Relaxed structures from a DFT study of Cl substituting for Al at the coincidence interface of NiAl(110) with Ta-terminated WC-type TaN(0001)

They can include metastable forms and reference structures, such as a clean host or a free molecule. Learned potentials proposed many of the starting structures, and made any amorphous part.

A periodic cell (Al77ClN60Ni78Ta80), relaxed in r2SCAN with the first 66 atoms held:
296
Lattice="-8.5906 8.0993 0 -5.7271 -12.149 0 -0.0582 0.4346 23.472" pbc="T T T"
Ni -6.718 -8.091 0.208
Ni -8.602 -3.862 0.227
Ni -9.191 -7.837 0.317
Ni -6.102 -4.305 0.259
Ni -3.56 -4.176 0.258
Ni -12.082 -3.805 0.308
Ni -11.728 -0.152 0.332
Ni -0.564 -0.095 0.284
Ni -8.913 0.208 0.302
Ni -9.167 4.173 0.252
Ni -5.968 4.305 0.345
Al -4.942 -9.923 0.364
Al -4.818 -6.424 0.356
Al -10.448 -5.653 0.384
Al -2.179 -2.166 0.442
Al -10.343 -2.115 0.378
Al -7.555 -1.764 0.414
Al -1.997 1.885 0.4
Al -10.459 2.085 0.374
Al -7.443 2.376 0.408
Al -7.668 6.096 0.378
Al -4.993 -2.033 0.492
Ni -3.462 -0.178 0.512
Ni -6.156 0.343 0.475
Al -4.598 2.141 0.517
Al -7.687 -6.005 0.758
N -4.347 -6.405 20.047
N -5.057 -9.253 20.054
N -7.192 -7.238 20.104
N -9.377 -5.212 20.108
N -6.496 -4.389 20.088
N -3.619 -3.574 20.053
N -11.529 -3.186 20.069
N -8.662 -2.391 20.101
N -5.774 -1.571 20.094
N -2.891 -0.736 20.09
N -10.801 -0.348 20.075
N -7.946 0.446 20.101
N -5.075 1.257 20.11
N -2.199 2.089 20.079
N -10.095 2.502 20.054
N -7.24 3.281 20.074
N -4.354 4.089 20.077
N -9.35 5.323 20.077
N -6.504 6.116 20.08
N -8.64 8.171 20.066
Ta -6.258 -10.439 21.516
Ta -8.389 -8.433 21.543
Ta -5.473 -7.631 21.539
Ta -10.57 -6.49 21.504
Ta -4.807 -4.744 21.475
Ta -12.706 -4.4 21.525
Ta -6.971 -2.798 21.55
Ta -4.045 -1.955 21.532
Ta -12.017 -1.556 21.528
Ta -1.183 -1.141 21.531
Ta -9.159 -0.771 21.541
Ta -11.3 1.288 21.519
Ta -8.502 2.066 21.524
Ta -5.632 2.887 21.543
Ta -10.563 4.123 21.522
Ta -7.689 4.861 21.549
Ta -7.681 -5.612 21.599
Ta -9.924 -3.611 21.555
Ta -6.274 0.002 21.598
Ta -3.388 0.92 21.597
Ni -3.373 -6.089 2.346
Ni -11.918 -1.961 2.342
Ni -6.292 -10.096 2.407
Al -4.801 -8.103 2.396
Ni -11.875 -5.925 2.371
Al -13.399 -3.975 2.356
Al -4.797 -4.031 2.412
Al -1.965 -4.025 2.37
Al -10.432 -3.909 2.401
Ni -8.955 -1.912 2.425
Al -1.949 0.007 2.424
Al -10.426 0.069 2.376
Ni -9.016 2.138 2.371
Al -7.596 4.194 2.368
Al -4.736 4.175 2.443
Ni -9.12 6.127 2.376
Al -7.677 -8.049 2.474
Ni -6.149 -6.049 2.538
Al -7.566 -3.945 2.464
Ni -3.453 -1.989 2.51
Ni -6.212 -1.904 2.54
Al -4.794 0.095 2.517
Al -7.598 0.152 2.452
Ni -3.321 2.078 2.518
Ni -6.136 2.163 2.485
Ni -9.112 -5.967 2.582
Ni -11.922 -3.928 4.382
Ni -3.355 -3.925 4.427
Al -13.356 -1.929 4.393
Al -10.464 -1.922 4.412
Al -1.91 -1.934 4.439
Ni -11.893 0.081 4.395
Ni -0.482 0.078 4.41
Al -10.485 2.126 4.39
Ni -6.17 4.147 4.418
Ni -9.056 4.163 4.356
Al -7.616 6.181 4.389
Al -7.628 -10.027 4.481
Ni -9.069 -7.982 4.506
Ni -6.196 -7.998 4.459
Al -10.513 -5.953 4.509
Al -7.62 -5.974 4.523
Al -4.729 -5.99 4.469
Ni -9.033 -3.957 4.467
Ni -6.186 -3.977 4.494
Al -7.624 -1.918 4.514
Al -4.797 -1.916 4.538
Ni -9.033 0.116 4.466
Ni -6.206 0.131 4.542
Ni -3.347 0.087 4.509
Al -7.619 2.15 4.454
Al -4.754 2.133 4.521
Ni -6.181 -9.967 6.432
Al -4.723 -7.962 6.443
Ni -3.303 -5.919 6.441
Al -13.363 -3.913 6.395
Ni -11.906 -1.901 6.414
Al -10.47 0.128 6.449
Ni -9.054 2.169 6.439
Al -10.471 4.187 6.404
Al -7.582 4.177 6.392
Ni -9.025 6.205 6.424
Al -7.606 -7.955 6.509
Ni -11.936 -5.911 6.487
Ni -6.165 -5.95 6.527
Al -10.486 -3.929 6.46
Al -7.617 -3.926 6.539
Al -4.768 -3.909 6.489
Ni -9.057 -1.911 6.498
Ni -3.308 -1.894 6.498
Al -1.892 0.136 6.459
Ni -6.187 2.136 6.539
Ni -3.311 2.17 6.515
Al -4.757 4.181 6.514
Ni -9.056 -5.945 6.565
Ni -6.221 -1.891 6.555
Al -7.633 0.128 6.557
Al -4.757 0.131 6.561
Ni -8.983 4.175 8.296
Ni -12.008 -3.916 8.399
Ni -3.306 -3.866 8.421
Al -13.365 -1.848 8.422
Ni -0.462 0.162 8.397
Ni -6.186 4.155 8.45
Al -7.563 -9.923 8.524
Ni -9.004 -7.932 8.545
Ni -6.111 -7.877 8.495
Al -4.694 -5.883 8.504
Ni -9.092 -3.939 8.544
Al -10.491 -1.942 8.475
Al -4.718 -1.857 8.519
Al -1.811 -1.859 8.488
Ni -11.866 0.13 8.455
Ni -3.236 0.165 8.534
Al -7.645 2.136 8.538
Al -10.483 2.169 8.464
Al -7.619 6.163 8.521
Al -10.54 -5.974 8.554
Al -7.593 -5.881 8.577
Ni -6.135 -3.864 8.601
Al -7.658 -1.903 8.578
Ni -9.121 0.132 8.57
Ni -6.18 0.134 8.642
Al -4.701 2.166 8.573
Al -10.308 4.197 10.208
Al -10.739 -4.044 10.444
Al -13.524 -3.876 10.413
Ni -11.998 -2.071 10.37
Ni -6.098 -9.669 10.53
Al -4.544 -7.857 10.487
Al -1.792 0.29 10.537
Al -7.458 -7.66 10.564
Ni -5.911 -5.779 10.609
Ni -3.378 -5.687 10.584
Al -7.644 -4.019 10.58
Al -4.618 -3.584 10.57
Ni -6.361 -1.818 10.645
Al -4.579 -0.221 10.594
Al -10.562 -0.134 10.564
Al -7.762 0.171 10.585
Al -4.641 4.177 10.551
Ni -9.245 -5.843 10.71
Ni -9.116 -2.093 10.662
Ni -2.818 -1.844 10.741
Ni -5.71 1.748 10.719
Ni -9.591 1.957 10.742
Ni -3.104 2.292 10.66
Ni -8.888 6.095 10.658
Ni -6.322 6.125 10.662
Cl -7.345 3.324 11.225
Ta -6.305 -10.527 12.842
Ta -12.009 -1.525 12.809
Ta -10.618 4.097 12.84
Ta -8.487 -8.466 12.917
Ta -5.659 -7.659 12.898
Ta -10.561 -6.412 12.895
Ta -7.697 -5.669 12.884
Ta -4.874 -4.874 12.915
Ta -12.656 -4.413 12.874
Ta -9.788 -3.579 12.894
Ta -6.991 -2.782 12.912
Ta -4.2 -2.006 12.888
Ta -1.262 -1.19 12.883
Ta -9.125 -0.737 12.911
Ta -6.276 0.04 12.918
Ta -3.443 0.856 12.879
Ta -11.283 1.27 12.873
Ta -5.547 2.906 12.948
Ta -7.704 4.994 12.901
Ta -8.417 2.031 12.957
N -5.091 -9.279 14.321
N -4.374 -6.447 14.348
N -9.361 -5.216 14.349
N -3.67 -3.6 14.332
N -11.5 -3.179 14.326
N -2.944 -0.772 14.33
N -10.811 -0.355 14.336
N -2.231 2.061 14.341
N -10.085 2.467 14.338
N -9.373 5.321 14.334
N -8.656 8.143 14.33
N -7.25 -7.253 14.368
N -6.519 -4.418 14.359
N -8.653 -2.368 14.363
N -5.807 -1.574 14.372
N -7.932 0.451 14.39
N -5.077 1.265 14.363
N -7.227 3.302 14.369
N -4.37 4.107 14.384
N -6.507 6.13 14.351
Ta -11.999 -1.571 15.744
Ta -10.567 4.1 15.747
Ta -6.27 -10.483 15.753
Ta -8.422 -8.459 15.785
Ta -5.559 -7.653 15.765
Ta -10.566 -6.424 15.782
Ta -7.707 -5.62 15.782
Ta -4.843 -4.813 15.77
Ta -12.712 -4.395 15.758
Ta -9.85 -3.59 15.772
Ta -6.989 -2.786 15.788
Ta -4.125 -1.975 15.771
Ta -1.263 -1.162 15.762
Ta -9.137 -0.758 15.785
Ta -6.271 0.052 15.795
Ta -3.408 0.857 15.775
Ta -11.285 1.262 15.762
Ta -8.42 2.08 15.792
Ta -5.557 2.888 15.797
Ta -7.706 4.915 15.776
N -5.073 -9.265 17.198
N -7.224 -7.236 17.223
N -4.36 -6.431 17.202
N -9.368 -5.213 17.223
N -6.513 -4.407 17.222
N -3.639 -3.589 17.202
N -11.517 -3.186 17.205
N -8.655 -2.38 17.226
N -5.79 -1.568 17.227
N -2.926 -0.754 17.215
N -10.805 -0.355 17.207
N -7.937 0.452 17.231
N -5.072 1.262 17.233
N -2.211 2.073 17.215
N -10.09 2.486 17.205
N -7.224 3.291 17.224
N -4.36 4.097 17.228
N -9.372 5.318 17.204
N -6.508 6.129 17.212
N -8.651 8.153 17.201
Ta -6.263 -10.47 18.644
Ta -5.548 -7.634 18.649
Ta -4.834 -4.799 18.639
Ta -12.708 -4.401 18.646
Ta -11.993 -1.564 18.643
Ta -11.278 1.273 18.642
Ta -10.559 4.113 18.639
Ta -8.411 -8.45 18.665
Ta -10.561 -6.43 18.659
Ta -7.697 -5.616 18.683
Ta -9.847 -3.595 18.665
Ta -6.985 -2.781 18.671
Ta -4.113 -1.96 18.659
Ta -1.249 -1.152 18.652
Ta -9.132 -0.762 18.666
Ta -6.264 0.049 18.684
Ta -3.399 0.866 18.675
Ta -8.418 2.074 18.661
Ta -5.551 2.878 18.673
Ta -7.699 4.914 18.657

A periodic cell (Al77ClN60Ni78Ta80), relaxed in r2SCAN with the first 66 atoms held:
296
Lattice="-8.5906 8.0993 0 -5.7271 -12.149 0 -0.0582 0.4346 23.472" pbc="T T T"
Ni -6.718 -8.091 0.208
Ni -8.602 -3.862 0.227
Ni -9.191 -7.837 0.317
Ni -6.102 -4.305 0.259
Ni -3.56 -4.176 0.258
Ni -12.082 -3.805 0.308
Ni -11.728 -0.152 0.332
Ni -0.564 -0.095 0.284
Ni -8.913 0.208 0.302
Ni -9.167 4.173 0.252
Ni -5.968 4.305 0.345
Al -4.942 -9.923 0.364
Al -4.818 -6.424 0.356
Al -10.448 -5.653 0.384
Al -2.179 -2.166 0.442
Al -10.343 -2.115 0.378
Al -7.555 -1.764 0.414
Al -1.997 1.885 0.4
Al -10.459 2.085 0.374
Al -7.443 2.376 0.408
Al -7.668 6.096 0.378
Al -4.993 -2.033 0.492
Ni -3.462 -0.178 0.512
Ni -6.156 0.343 0.475
Al -4.598 2.141 0.517
Al -7.687 -6.005 0.758
N -4.347 -6.405 20.047
N -5.057 -9.253 20.054
N -7.192 -7.238 20.104
N -9.377 -5.212 20.108
N -6.496 -4.389 20.088
N -3.619 -3.574 20.053
N -11.529 -3.186 20.069
N -8.662 -2.391 20.101
N -5.774 -1.571 20.094
N -2.891 -0.736 20.09
N -10.801 -0.348 20.075
N -7.946 0.446 20.101
N -5.075 1.257 20.11
N -2.199 2.089 20.079
N -10.095 2.502 20.054
N -7.24 3.281 20.074
N -4.354 4.089 20.077
N -9.35 5.323 20.077
N -6.504 6.116 20.08
N -8.64 8.171 20.066
Ta -6.258 -10.439 21.516
Ta -8.389 -8.433 21.543
Ta -5.473 -7.631 21.539
Ta -10.57 -6.49 21.504
Ta -4.807 -4.744 21.475
Ta -12.706 -4.4 21.525
Ta -6.971 -2.798 21.55
Ta -4.045 -1.955 21.532
Ta -12.017 -1.556 21.528
Ta -1.183 -1.141 21.531
Ta -9.159 -0.771 21.541
Ta -11.3 1.288 21.519
Ta -8.502 2.066 21.524
Ta -5.632 2.887 21.543
Ta -10.563 4.123 21.522
Ta -7.689 4.861 21.549
Ta -7.681 -5.612 21.599
Ta -9.924 -3.611 21.555
Ta -6.274 0.002 21.598
Ta -3.388 0.92 21.597
Ni -3.383 -6.118 2.35
Ni -11.933 -1.986 2.329
Ni -6.309 -10.134 2.401
Al -4.825 -8.134 2.384
Ni -11.901 -5.962 2.376
Al -4.824 -4.076 2.413
Al -1.981 -4.056 2.374
Al -13.415 -4.011 2.357
Al -10.464 -3.943 2.399
Ni -8.978 -1.954 2.426
Al -10.441 0.035 2.37
Al -1.966 -0.033 2.432
Al -7.625 0.105 2.449
Ni -9.031 2.102 2.377
Al -7.629 4.163 2.377
Ni -9.135 6.097 2.379
Al -7.725 -8.1 2.456
Ni -6.179 -6.099 2.535
Al -7.613 -3.999 2.478
Ni -6.251 -1.972 2.537
Ni -3.475 -2.028 2.509
Al -4.835 0.037 2.513
Ni -3.362 2.011 2.519
Ni -6.186 2.123 2.489
Al -4.783 4.122 2.451
Ni -9.162 -6.021 2.57
Ni -6.238 -8.086 4.425
Ni -11.953 -4.005 4.385
Ni -3.385 -4.016 4.427
Al -13.377 -2.009 4.372
Al -10.501 -2.005 4.404
Al -1.944 -2.014 4.449
Ni -11.919 0.002 4.371
Ni -0.498 0.009 4.423
Al -10.524 2.052 4.407
Ni -9.095 4.083 4.378
Al -7.662 6.103 4.409
Al -7.674 -10.119 4.46
Ni -9.141 -8.079 4.492
Al -7.679 -6.07 4.503
Al -4.766 -6.074 4.459
Al -10.573 -6.049 4.513
Ni -9.103 -4.052 4.486
Ni -6.25 -4.071 4.492
Al -7.682 -2.017 4.522
Al -4.847 -2.016 4.527
Ni -9.083 0.028 4.462
Ni -6.274 0.022 4.534
Ni -3.406 0 4.501
Al -4.836 2.038 4.501
Al -7.681 2.061 4.478
Ni -6.247 4.06 4.45
Ni -6.196 -10.104 6.379
Al -7.683 -8.093 6.447
Al -4.772 -8.089 6.393
Al -13.373 -4.048 6.433
Ni -11.935 -2.03 6.4
Al -10.544 0.012 6.447
Al -1.941 0.006 6.435
Ni -3.429 2.03 6.446
Al -10.534 4.064 6.436
Ni -12.006 -6.085 6.499
Ni -9.122 -6.089 6.54
Ni -6.234 -6.081 6.498
Ni -3.389 -6.039 6.471
Al -10.556 -4.067 6.496
Al -7.709 -4.05 6.541
Al -4.852 -4.035 6.459
Ni -9.151 -2.03 6.509
Ni -3.38 -2.019 6.489
Al -7.713 -0.005 6.547
Al -4.835 -0.006 6.54
Ni -9.134 2.032 6.492
Ni -6.264 1.995 6.548
Al -7.674 4.039 6.464
Al -4.853 4.037 6.528
Ni -9.079 6.094 6.467
Ni -6.288 -2.019 6.561
Al -7.73 -10.108 8.34
Ni -6.207 -8.142 8.344
Ni -3.482 -4.024 8.386
Al -13.325 -2.052 8.4
Ni -11.983 -0.001 8.385
Ni -0.514 0.041 8.402
Ni -9.097 3.996 8.427
Ni -9.073 -8.089 8.513
Al -10.583 -6.182 8.518
Al -7.633 -6.043 8.544
Ni -11.989 -4.141 8.53
Ni -6.233 -4.002 8.531
Al -10.589 -2.066 8.545
Al -1.901 -2.018 8.476
Ni -3.321 -0.007 8.488
Al -10.629 1.988 8.505
Al -7.74 1.966 8.539
Al -7.717 6.008 8.537
Al -4.841 -6.108 8.568
Ni -9.204 -4.091 8.594
Al -7.729 -2.019 8.571
Al -4.803 -1.959 8.557
Ni -9.212 -0.03 8.557
Ni -6.273 0.021 8.607
Al -4.773 2.013 8.563
Ni -6.304 3.953 8.623
Ni -6.367 -10.141 10.133
Al -2.082 -4.112 10.215
Al -7.417 -7.964 10.423
Al -13.606 -4.166 10.457
Al -10.746 -0.162 10.537
Al -1.926 0.094 10.511
Ni -6.166 -5.834 10.63
Al -10.678 -4.66 10.61
Al -7.728 -4.004 10.563
Al -4.854 -3.695 10.552
Ni -9.103 -2.047 10.648
Ni -6.414 -1.763 10.644
Al -4.669 -0.107 10.566
Al -7.855 0.217 10.594
Ni -6.03 1.882 10.624
Ni -3.222 2.169 10.624
Al -7.799 3.639 10.606
Al -4.736 4.121 10.565
Ni -8.866 -6.141 10.675
Ni -3.631 -5.944 10.701
Ni -11.584 -2.638 10.723
Ni -3.012 -1.984 10.658
Ni -9.119 5.749 10.679
Ni -6.605 5.817 10.713
Ni -9.683 1.955 10.799
Cl -4.9 -9.07 11.236
Ta -6.267 -10.497 12.802
Ta -10.513 4.119 12.842
Ta -8.493 -8.432 12.869
Ta -5.543 -7.53 12.904
Ta -10.533 -6.417 12.895
Ta -7.656 -5.636 12.887
Ta -4.801 -4.853 12.941
Ta -12.623 -4.382 12.896
Ta -9.777 -3.536 12.878
Ta -6.97 -2.776 12.902
Ta -4.174 -1.979 12.863
Ta -1.219 -1.184 12.872
Ta -9.104 -0.713 12.902
Ta -6.269 0.065 12.902
Ta -3.415 0.867 12.879
Ta -11.2 1.303 12.922
Ta -8.311 2.081 12.902
Ta -5.555 2.91 12.901
Ta -7.656 4.965 12.942
Ta -11.91 -1.527 12.959
N -5.058 -9.255 14.329
N -7.198 -7.229 14.346
N -9.333 -5.194 14.343
N -3.625 -3.577 14.332
N -2.92 -0.759 14.32
N -2.198 2.079 14.307
N -10.031 2.493 14.347
N -9.342 5.337 14.341
N -8.626 8.172 14.312
N -4.322 -6.423 14.381
N -6.485 -4.396 14.36
N -11.462 -3.161 14.35
N -8.625 -2.353 14.363
N -5.784 -1.562 14.357
N -10.757 -0.33 14.389
N -7.899 0.465 14.378
N -5.055 1.278 14.35
N -7.191 3.317 14.383
N -4.343 4.126 14.364
N -6.464 6.144 14.363
Ta -6.249 -10.466 15.742
Ta -8.393 -8.445 15.762
Ta -5.534 -7.637 15.771
Ta -10.538 -6.41 15.779
Ta -7.68 -5.606 15.779
Ta -4.815 -4.794 15.779
Ta -12.689 -4.383 15.764
Ta -9.82 -3.578 15.776
Ta -6.963 -2.774 15.784
Ta -4.101 -1.961 15.762
Ta -11.973 -1.553 15.785
Ta -1.24 -1.146 15.756
Ta -9.104 -0.744 15.79
Ta -6.244 0.063 15.785
Ta -3.383 0.87 15.765
Ta -11.253 1.282 15.785
Ta -8.389 2.093 15.784
Ta -5.528 2.899 15.784
Ta -10.541 4.118 15.752
Ta -7.677 4.93 15.787
N -5.063 -9.256 17.203
N -7.208 -7.229 17.218
N -4.342 -6.419 17.211
N -9.349 -5.205 17.223
N -6.496 -4.396 17.223
N -3.621 -3.575 17.204
N -11.498 -3.181 17.216
N -8.636 -2.372 17.227
N -5.771 -1.559 17.224
N -2.908 -0.744 17.209
N -10.78 -0.344 17.224
N -7.916 0.462 17.23
N -5.053 1.272 17.226
N -2.194 2.085 17.204
N -10.066 2.498 17.21
N -7.203 3.298 17.226
N -4.34 4.105 17.218
N -9.355 5.332 17.206
N -6.488 6.139 17.216
N -8.637 8.166 17.197
Ta -6.256 -10.464 18.641
Ta -4.824 -4.793 18.642
Ta -12.7 -4.397 18.649
Ta -11.268 1.28 18.65
Ta -10.548 4.12 18.641
Ta -8.403 -8.446 18.659
Ta -5.541 -7.628 18.651
Ta -10.551 -6.426 18.658
Ta -7.688 -5.612 18.682
Ta -9.837 -3.591 18.667
Ta -6.975 -2.776 18.671
Ta -4.103 -1.954 18.657
Ta -11.984 -1.559 18.653
Ta -1.241 -1.146 18.651
Ta -9.12 -0.757 18.669
Ta -6.254 0.054 18.68
Ta -3.39 0.872 18.67
Ta -8.406 2.079 18.66
Ta -5.541 2.883 18.668
Ta -7.689 4.918 18.659

A periodic cell (Al77ClN60Ni78Ta80), relaxed in r2SCAN with the first 66 atoms held:
296
Lattice="-8.5906 8.0993 0 -5.7271 -12.149 0 -0.0582 0.4346 23.472" pbc="T T T"
Ni -6.718 -8.091 0.208
Ni -8.602 -3.862 0.227
Ni -9.191 -7.837 0.317
Ni -6.102 -4.305 0.259
Ni -3.56 -4.176 0.258
Ni -12.082 -3.805 0.308
Ni -11.728 -0.152 0.332
Ni -0.564 -0.095 0.284
Ni -8.913 0.208 0.302
Ni -9.167 4.173 0.252
Ni -5.968 4.305 0.345
Al -4.942 -9.923 0.364
Al -4.818 -6.424 0.356
Al -10.448 -5.653 0.384
Al -2.179 -2.166 0.442
Al -10.343 -2.115 0.378
Al -7.555 -1.764 0.414
Al -1.997 1.885 0.4
Al -10.459 2.085 0.374
Al -7.443 2.376 0.408
Al -7.668 6.096 0.378
Al -4.993 -2.033 0.492
Ni -3.462 -0.178 0.512
Ni -6.156 0.343 0.475
Al -4.598 2.141 0.517
Al -7.687 -6.005 0.758
N -4.347 -6.405 20.047
N -5.057 -9.253 20.054
N -7.192 -7.238 20.104
N -9.377 -5.212 20.108
N -6.496 -4.389 20.088
N -3.619 -3.574 20.053
N -11.529 -3.186 20.069
N -8.662 -2.391 20.101
N -5.774 -1.571 20.094
N -2.891 -0.736 20.09
N -10.801 -0.348 20.075
N -7.946 0.446 20.101
N -5.075 1.257 20.11
N -2.199 2.089 20.079
N -10.095 2.502 20.054
N -7.24 3.281 20.074
N -4.354 4.089 20.077
N -9.35 5.323 20.077
N -6.504 6.116 20.08
N -8.64 8.171 20.066
Ta -6.258 -10.439 21.516
Ta -8.389 -8.433 21.543
Ta -5.473 -7.631 21.539
Ta -10.57 -6.49 21.504
Ta -4.807 -4.744 21.475
Ta -12.706 -4.4 21.525
Ta -6.971 -2.798 21.55
Ta -4.045 -1.955 21.532
Ta -12.017 -1.556 21.528
Ta -1.183 -1.141 21.531
Ta -9.159 -0.771 21.541
Ta -11.3 1.288 21.519
Ta -8.502 2.066 21.524
Ta -5.632 2.887 21.543
Ta -10.563 4.123 21.522
Ta -7.689 4.861 21.549
Ta -7.681 -5.612 21.599
Ta -9.924 -3.611 21.555
Ta -6.274 0.002 21.598
Ta -3.388 0.92 21.597
Ni -3.388 -6.101 2.348
Ni -11.935 -1.969 2.337
Ni -6.315 -10.107 2.402
Al -4.829 -8.114 2.391
Ni -11.899 -5.935 2.374
Al -4.821 -4.05 2.414
Al -13.42 -3.985 2.356
Al -1.981 -4.038 2.372
Al -10.457 -3.919 2.404
Ni -8.972 -1.922 2.426
Al -1.968 -0.008 2.428
Al -10.442 0.057 2.37
Al -7.614 0.134 2.447
Ni -9.027 2.127 2.373
Al -7.619 4.184 2.373
Al -4.772 4.156 2.449
Ni -9.136 6.116 2.379
Al -7.715 -8.068 2.465
Ni -6.178 -6.071 2.542
Al -7.601 -3.967 2.475
Ni -3.471 -2.007 2.511
Ni -6.237 -1.934 2.541
Al -4.819 0.069 2.515
Ni -6.165 2.146 2.487
Ni -3.354 2.052 2.519
Ni -9.147 -5.986 2.575
Al -4.802 -10.051 4.381
Ni -3.38 -3.963 4.426
Ni -11.961 -3.944 4.379
Al -10.495 -1.955 4.408
Al -1.939 -1.965 4.448
Ni -11.919 0.052 4.376
Ni -9.064 0.08 4.449
Ni -0.517 0.064 4.418
Al -10.512 2.096 4.396
Ni -9.087 4.129 4.368
Ni -6.223 4.114 4.438
Al -7.657 6.154 4.401
Al -7.677 -10.059 4.468
Ni -9.129 -8.018 4.503
Ni -6.25 -8.028 4.452
Al -10.568 -5.986 4.511
Al -7.674 -6.011 4.52
Al -4.761 -6.024 4.463
Ni -9.082 -3.997 4.488
Ni -6.231 -4.023 4.499
Al -7.661 -1.964 4.523
Al -4.833 -1.96 4.537
Ni -6.248 0.085 4.534
Ni -3.392 0.053 4.511
Al -7.659 2.114 4.466
Al -4.807 2.095 4.519
Ni -6.245 -10.016 6.407
Al -4.77 -8.013 6.403
Ni -3.352 -5.967 6.447
Al -13.413 -3.96 6.395
Ni -11.953 -1.952 6.4
Al -10.517 0.073 6.426
Al -10.508 4.134 6.425
Al -7.649 4.117 6.436
Al -7.685 -8.003 6.499
Ni -12.005 -5.973 6.506
Ni -6.222 -6.007 6.51
Al -10.551 -3.984 6.47
Al -4.829 -3.96 6.475
Ni -9.113 -1.979 6.512
Ni -3.354 -1.947 6.501
Al -7.689 0.063 6.539
Al -1.941 0.089 6.457
Ni -9.106 2.104 6.468
Ni -6.246 2.068 6.543
Ni -3.377 2.11 6.495
Al -4.841 4.125 6.529
Ni -9.071 6.156 6.451
Ni -9.138 -6.003 6.558
Al -7.676 -3.984 6.553
Ni -6.265 -1.94 6.574
Al -4.807 0.073 6.554
Al -4.83 -10.02 8.381
Ni -6.154 -7.975 8.392
Ni -12.085 -3.982 8.416
Ni -3.411 -3.937 8.387
Ni -11.936 0.051 8.4
Ni -0.528 0.14 8.406
Ni -9.039 4.094 8.397
Al -7.673 -9.932 8.526
Ni -9.129 -7.975 8.507
Al -4.779 -5.963 8.507
Al -10.569 -1.999 8.49
Al -4.762 -1.88 8.547
Al -1.874 -1.908 8.489
Ni -9.187 0.032 8.528
Ni -3.278 0.113 8.525
Al -10.57 2.081 8.479
Al -7.7 6.119 8.537
Al -10.621 -6.026 8.567
Al -7.676 -5.965 8.567
Ni -9.178 -3.99 8.565
Ni -6.192 -3.921 8.59
Al -7.715 -1.957 8.588
Ni -6.256 0.068 8.611
Al -7.719 2.031 8.55
Al -4.769 2.094 8.566
Ni -6.296 4.05 8.567
Al -10.539 4.153 10.197
Ni -6.157 -9.83 10.409
Al -4.599 -7.983 10.408
Ni -12.102 -2.096 10.376
Al -10.874 -4.052 10.495
Al -13.62 -3.991 10.455
Al -10.606 -0.095 10.549
Al -1.867 0.305 10.541
Al -4.79 4.151 10.548
Ni -3.47 -5.796 10.645
Ni -5.914 -5.637 10.644
Al -7.734 -3.983 10.556
Al -4.692 -3.566 10.577
Ni -6.391 -1.765 10.647
Al -4.66 -0.073 10.579
Al -7.84 0.216 10.589
Ni -6.064 1.896 10.614
Ni -3.343 2.171 10.625
Al -7.698 3.743 10.587
Ni -9.411 -5.76 10.679
Ni -9.193 -2.076 10.664
Ni -2.885 -1.802 10.736
Ni -8.971 5.872 10.707
Ni -6.446 6.018 10.703
Ni -9.599 2.063 10.751
Cl -7.291 -7.3 11.244
Ta -6.235 -10.535 12.82
Ta -11.949 -1.524 12.811
Ta -10.534 4.11 12.828
Ta -8.497 -8.508 12.904
Ta -5.545 -7.656 12.914
Ta -10.554 -6.406 12.905
Ta -7.702 -5.615 12.918
Ta -4.813 -4.845 12.94
Ta -12.624 -4.394 12.888
Ta -9.763 -3.581 12.897
Ta -6.963 -2.777 12.902
Ta -4.178 -1.989 12.881
Ta -1.234 -1.181 12.884
Ta -9.104 -0.722 12.913
Ta -6.275 0.064 12.903
Ta -3.411 0.85 12.887
Ta -11.223 1.288 12.889
Ta -8.313 2.088 12.884
Ta -5.551 2.901 12.902
Ta -7.659 4.968 12.95
N -5.048 -9.271 14.322
N -3.637 -3.588 14.329
N -11.466 -3.168 14.334
N -2.92 -0.77 14.333
N -10.771 -0.343 14.345
N -2.206 2.064 14.329
N -10.04 2.482 14.324
N -9.346 5.33 14.342
N -8.628 8.149 14.332
N -7.221 -7.251 14.353
N -4.332 -6.435 14.36
N -9.341 -5.207 14.364
N -6.491 -4.408 14.365
N -8.628 -2.361 14.361
N -5.792 -1.567 14.361
N -7.906 0.465 14.374
N -5.06 1.267 14.356
N -7.192 3.311 14.377
N -4.341 4.108 14.367
N -6.47 6.142 14.37
Ta -6.249 -10.476 15.748
Ta -11.974 -1.562 15.749
Ta -10.545 4.108 15.745
Ta -8.4 -8.456 15.777
Ta -5.537 -7.647 15.768
Ta -10.541 -6.421 15.786
Ta -7.683 -5.618 15.788
Ta -4.821 -4.808 15.777
Ta -12.689 -4.388 15.764
Ta -9.826 -3.582 15.777
Ta -6.969 -2.78 15.786
Ta -4.106 -1.971 15.768
Ta -1.243 -1.156 15.762
Ta -9.111 -0.749 15.782
Ta -6.251 0.057 15.787
Ta -3.39 0.86 15.774
Ta -11.257 1.272 15.765
Ta -8.395 2.088 15.776
Ta -5.535 2.89 15.786
Ta -7.681 4.922 15.787
N -5.059 -9.261 17.199
N -7.209 -7.235 17.22
N -4.344 -6.427 17.205
N -9.351 -5.21 17.228
N -6.498 -4.402 17.225
N -3.624 -3.584 17.202
N -11.501 -3.181 17.208
N -8.64 -2.374 17.227
N -5.776 -1.564 17.225
N -2.912 -0.751 17.214
N -10.787 -0.35 17.209
N -7.922 0.459 17.226
N -5.058 1.266 17.229
N -2.196 2.076 17.211
N -10.071 2.491 17.202
N -7.208 3.293 17.225
N -4.344 4.098 17.224
N -9.359 5.323 17.206
N -6.49 6.134 17.218
N -8.638 8.159 17.2
Ta -6.255 -10.467 18.642
Ta -5.54 -7.632 18.649
Ta -4.825 -4.796 18.64
Ta -12.7 -4.399 18.648
Ta -11.985 -1.561 18.645
Ta -11.269 1.276 18.643
Ta -10.55 4.115 18.638
Ta -8.404 -8.449 18.663
Ta -10.553 -6.429 18.66
Ta -7.689 -5.614 18.684
Ta -9.839 -3.592 18.667
Ta -6.977 -2.778 18.671
Ta -4.105 -1.958 18.658
Ta -1.242 -1.15 18.652
Ta -9.123 -0.759 18.665
Ta -6.257 0.051 18.681
Ta -3.392 0.868 18.673
Ta -8.409 2.076 18.657
Ta -5.543 2.88 18.67
Ta -7.691 4.916 18.659
